Relaxed structures from a DFT study of one Ni atom on free-standing monolayer 1H-MoS2 with two S vacancies, one in each face and as close as they can be, at 4% biaxial tension

They can include metastable forms and reference structures, such as a clean host or a free molecule. Learned potentials proposed many of the starting structures, and made any amorphous part.

A slab (Mo27NiS52), relaxed in r2SCAN+rVV10:
80
Lattice="14.8468 8.5718 0 -14.8468 8.5718 0 0 0 17" pbc="T T F"
S -4.989 2.879 6.989
S -1.703 2.904 6.956
S 1.7 2.902 6.956
S 4.987 2.879 6.989
S -9.925 5.729 6.997
S -6.617 5.725 6.976
S -3.324 5.749 6.97
S -0.001 5.684 6.996
S 3.321 5.748 6.971
S 6.615 5.725 6.976
S 9.923 5.73 6.997
S -11.483 8.593 6.956
S -8.208 8.575 6.971
S -4.95 8.572 6.973
S -1.651 8.551 6.976
S 1.649 8.551 6.976
S 4.948 8.571 6.972
S 8.206 8.575 6.971
S 11.481 8.593 6.956
S -6.582 11.439 6.976
S -3.318 11.392 6.971
S -0.001 11.384 6.989
S 3.316 11.392 6.971
S 6.58 11.439 6.976
S -1.664 14.219 6.957
S 1.662 14.218 6.957
Ni -0.002 0 8.503
Mo -1.919 1.107 8.501
Mo 1.915 1.105 8.501
Mo -6.63 3.827 8.497
Mo -0.001 3.761 8.499
Mo 6.628 3.827 8.498
Mo -3.341 3.871 8.499
Mo 3.338 3.87 8.499
Mo -11.59 6.691 8.499
Mo -8.248 6.68 8.498
Mo -4.966 6.681 8.497
Mo -1.663 6.661 8.497
Mo 1.661 6.66 8.497
Mo 4.964 6.68 8.497
Mo 8.246 6.68 8.498
Mo 11.589 6.691 8.499
Mo -9.826 9.528 8.499
Mo -6.58 9.531 8.497
Mo -3.304 9.503 8.497
Mo -0.001 9.489 8.497
Mo 3.302 9.503 8.497
Mo 6.578 9.531 8.497
Mo 9.824 9.528 8.499
Mo -1.683 12.316 8.499
Mo 1.682 12.316 8.499
Mo -4.938 12.374 8.498
Mo 4.937 12.374 8.498
Mo 0 14.931 8.502
S -4.99 2.88 10.007
S -1.704 2.906 10.043
S 1.701 2.905 10.043
S 4.988 2.88 10.007
S -9.924 5.729 10
S -6.617 5.725 10.019
S -3.325 5.75 10.025
S -0.001 5.685 9.999
S 3.322 5.749 10.025
S 6.615 5.725 10.019
S 9.922 5.729 10
S -11.481 8.593 10.044
S -8.207 8.575 10.025
S -4.95 8.572 10.022
S -1.651 8.551 10.019
S 1.65 8.551 10.019
S 4.948 8.571 10.021
S 8.205 8.575 10.025
S 11.478 8.593 10.043
S -6.581 11.439 10.019
S -3.319 11.391 10.025
S -0.001 11.382 10.007
S 3.317 11.39 10.025
S 6.58 11.438 10.019
S -1.665 14.216 10.044
S 1.664 14.216 10.044

A slab (Mo27NiS52, net moment 2 μB), relaxed in r2SCAN+rVV10:
80
Lattice="14.8468 8.5718 0 -14.8468 8.5718 0 0 0 17" pbc="T T F"
S -1.622 2.798 6.921
S 1.619 2.798 6.921
S -4.946 2.855 6.934
S 4.944 2.855 6.934
S -9.925 5.729 6.942
S -6.606 5.717 6.936
S -3.295 5.701 6.934
S -0.001 5.684 6.943
S 3.293 5.7 6.934
S 6.603 5.717 6.936
S 9.923 5.729 6.943
S -11.615 8.576 6.921
S -8.264 8.574 6.934
S -4.95 8.572 6.937
S -1.65 8.565 6.936
S 1.648 8.565 6.936
S 4.948 8.572 6.937
S 8.262 8.574 6.934
S 11.612 8.576 6.921
S -6.594 11.433 6.936
S -3.291 11.44 6.934
S -0.001 11.434 6.934
S 3.289 11.44 6.934
S 6.592 11.433 6.936
S -1.614 14.341 6.921
S 1.612 14.341 6.921
Mo -1.605 0.926 8.435
Mo 1.603 0.926 8.436
Mo -3.29 3.789 8.448
Mo 3.288 3.789 8.448
Mo -9.922 9.526 8.449
Mo 9.92 9.526 8.448
Mo -1.638 12.4 8.448
Mo 1.635 12.4 8.448
Mo -0.001 15.291 8.435
Mo -6.601 3.81 8.452
Mo -0.001 3.754 8.455
Mo 6.599 3.81 8.452
Mo -11.597 6.695 8.455
Mo -8.262 6.673 8.452
Mo -4.948 6.661 8.452
Mo -1.65 6.653 8.452
Mo 1.648 6.653 8.452
Mo 4.946 6.661 8.452
Mo 8.26 6.673 8.452
Mo 11.595 6.695 8.455
Mo -6.606 9.525 8.452
Mo -3.297 9.529 8.452
Mo -0.001 9.523 8.452
Mo 3.295 9.529 8.452
Mo 6.603 9.525 8.452
Mo -4.939 12.389 8.452
Mo 4.936 12.389 8.452
S -1.628 2.776 9.969
S 1.626 2.776 9.969
S -4.944 2.854 9.963
S 4.942 2.854 9.963
S -9.925 5.729 9.964
S -6.605 5.717 9.968
S -3.296 5.697 9.968
S -0.001 5.684 9.964
S 3.294 5.697 9.968
S 6.603 5.717 9.968
S 9.923 5.729 9.964
S -11.63 8.592 9.969
S -8.267 8.576 9.968
S -4.95 8.572 9.967
S -1.65 8.566 9.969
S 1.648 8.566 9.969
S 4.948 8.572 9.967
S 8.265 8.576 9.968
S 11.628 8.593 9.969
S -6.595 11.432 9.968
S -3.288 11.442 9.968
S -0.001 11.435 9.963
S 3.285 11.442 9.968
S 6.593 11.432 9.968
S -1.592 14.346 9.969
S 1.59 14.346 9.969
Ni -0.001 -0.001 10.079
